Relaxed point defects in SrSe2O5 (P-1)

Each is one defect in a periodic cell, named by the atoms that it adds and removes. Nearby atoms may have rearranged, and its site needn't be the most stable one. Unless it was free, the lattice is the bulk crystal's, which may come from another functional.

O in place of one Se atom (O61Se23Sr12, charge +2), loosely relaxed in r2SCAN:
96
Lattice="8.1873 6.8774 -0.0123 -5.3032 0.6415 10.7716 12.608 -6.8822 0.001" pbc="T T T"
O 8.814 0.497 0.329
O 15.722 0.489 0.266
O 1.913 0.819 0.311
Se 12.06 -2.089 0.529
Se 4.111 -1.49 0.69
Se 18.073 -1.461 0.714
O 13.038 -3.252 1.136
O 5.44 -2.64 1.306
Se 7.228 -2.178 1.256
O 6.781 4.258 1.335
Se 8.565 4.697 1.324
O 10.989 -1.572 1.648
O 7.833 -3.646 1.726
O 15.335 -2.17 1.668
O 9.153 3.206 1.743
O 15.597 -3.4 1.972
O 3.771 -0.702 2.135
O 17.764 -0.662 2.155
O 14.678 -1.486 2.579
O 7.275 -1.242 2.677
Sr 15.747 0.997 2.745
Sr 8.592 1.003 2.767
O 13.227 1.067 2.777
O 8.635 5.592 2.76
O 11.977 -5.653 2.911
Sr 1.813 0.91 2.861
O 6.181 1.38 2.883
Se 12.112 2.312 2.883
Se 10.888 -4.407 3.06
Se 5.09 2.579 3.228
O 10.887 1.543 3.758
O 9.664 -5.121 3.982
O 3.926 1.725 4.092
Sr 12.086 -0.817 4.164
Sr 5.168 -0.739 4.193
O 12.876 3.391 4.157
O 11.719 -3.372 4.313
Sr 6.528 6.169 4.257
O 5.89 3.58 4.447
O 9.493 -0.695 4.563
Se 8.522 -2.058 4.784
O 2.562 -0.635 4.828
O 16.477 -0.576 4.827
Se 9.849 4.826 4.939
Se 2.985 4.892 5.035
O 6.944 -4.703 5.137
O 1.365 2.215 5.131
O 8.214 2.217 5.093
O 7.169 -1.501 5.586
O 14.11 -1.463 5.591
Se 13.652 2.681 5.71
O 8.443 5.297 5.709
Se -0.061 2.707 5.84
O 12.781 1.255 5.891
O -0.97 1.301 5.99
Se 6.875 2.704 5.955
O 5.923 1.329 6.05
O 9.434 -2.864 6.266
Sr 10.179 1.356 6.45
O 10.747 3.986 6.391
Sr 9.004 -5.421 6.485
O 3.716 4.178 6.6
O 11.447 -1.083 6.668
Sr 3.277 1.395 6.681
O 4.572 -1.113 6.823
O 5.752 5.953 6.914
Se 10.223 -1.846 7.542
Se 3.351 -1.885 7.708
O 9.111 -0.629 7.717
Se 4.518 5.275 7.839
O 2.255 -0.658 7.923
Sr 6.692 -0.285 7.92
O 8.014 1.969 7.906
O 3.415 6.536 7.924
Sr -0.209 -0.251 8.025
Sr 13.507 -0.24 7.974
O 1.147 1.943 8.078
O 6.08 -4.59 8.406
O 11.411 1.208 8.591
O -2.247 1.588 8.661
O 4.788 1.271 8.762
O 7.483 4.332 8.98
O 0.716 4.375 9.013
O 8.342 -3.659 9.16
Se 8.093 2.849 9.383
O 3.08 3.234 9.385
O 9.854 3.273 9.365
Se 1.267 2.884 9.481
Se 6.781 -4.143 9.826
O 6.005 -2.411 9.952
Se 11.216 2.119 9.98
Se -2.664 2.474 9.998
Se 4.398 2.154 10.139
O 7.39 -0.231 10.421
O -0.303 0.208 10.541
O 13.633 0.24 10.533

O in place of one Se atom (O61Se23Sr12, charge +1, atomic moments summing to 0.9 μB), loosely relaxed in r2SCAN:
96
Lattice="8.1873 6.8774 -0.0123 -5.3032 0.6415 10.7716 12.608 -6.8822 0.001" pbc="T T T"
O 8.813 0.52 0.328
O 15.747 0.468 0.261
O 1.881 0.796 0.272
Se 12.011 -2.124 0.494
Se 4.141 -1.49 0.688
Se 18.04 -1.488 0.733
O 12.917 -3.34 1.098
O 5.46 -2.639 1.327
Se 7.258 -2.213 1.273
O 6.793 4.26 1.33
Se 8.569 4.713 1.319
O 10.941 -1.576 1.597
O 9.161 3.222 1.742
O 7.833 -3.685 1.763
O 15.138 -2.154 1.862
O 3.783 -0.692 2.121
O 15.309 -3.435 2.154
O 17.769 -0.668 2.167
O 7.32 -1.266 2.684
Sr 15.725 0.912 2.746
O 13.211 1.145 2.741
O 8.641 5.617 2.749
Sr 1.828 0.987 2.837
Sr 8.614 1.004 2.779
O 11.97 -5.656 2.923
O 14.483 -1.441 2.871
O 6.224 1.316 2.907
Se 12.094 2.375 2.903
Se 10.87 -4.417 3.061
Se 5.138 2.549 3.155
O 10.891 1.569 3.775
O 9.653 -5.138 3.986
Sr 12.168 -0.826 4.117
O 3.964 1.73 4.054
Sr 5.194 -0.709 4.189
O 12.876 3.429 4.189
O 11.707 -3.38 4.312
Sr 6.52 6.163 4.264
O 5.964 3.552 4.442
O 9.527 -0.715 4.544
Se 8.544 -2.071 4.76
O 2.582 -0.614 4.809
O 16.475 -0.573 4.832
Se 9.864 4.851 4.922
Se 15.561 -1.978 4.983
O 6.949 -4.695 5.14
O 1.358 2.212 5.135
O 8.231 2.22 5.089
O 7.2 -1.496 5.568
Se 5.474 -4.188 5.734
O 14.119 -1.466 5.653
O 8.463 5.329 5.694
Se 12.543 -4.168 5.841
O 12.783 1.266 5.882
Se 6.859 2.74 5.897
O -0.977 1.307 5.991
O 5.935 1.338 6.037
O 9.451 -2.873 6.26
Sr 10.178 1.363 6.443
O 10.757 4.009 6.383
Sr 8.999 -5.433 6.497
O 11.46 -1.094 6.647
Sr 3.304 1.434 6.64
O 3.761 4.173 6.582
O 4.592 -1.098 6.812
O 5.767 5.964 6.906
Se 10.242 -1.856 7.531
Se 3.368 -1.865 7.697
O 9.124 -0.64 7.685
Se 4.532 5.247 7.815
O 2.274 -0.631 7.897
Sr 6.716 -0.238 7.899
O 3.426 6.51 7.925
Sr -0.2 -0.251 8.013
Sr 13.516 -0.268 7.956
O 8.098 1.938 8.003
O 1.162 1.943 8.063
O 6.065 -4.638 8.381
O 11.416 1.194 8.575
O -2.212 1.657 8.661
O 4.773 1.279 8.755
O 7.578 4.345 8.985
O 0.683 4.355 9.012
O 8.309 -3.67 9.132
Se 8.163 2.861 9.429
O 3.066 3.258 9.387
O 9.939 3.287 9.417
Se 1.259 2.872 9.474
Se 6.738 -4.146 9.802
O 5.953 -2.423 9.879
Se 9.905 -4.38 10.003
Se 11.264 2.088 9.981
Se 4.384 2.171 10.124
O 7.379 -0.275 10.405
O -0.278 0.202 10.531
O 13.568 0.21 10.518
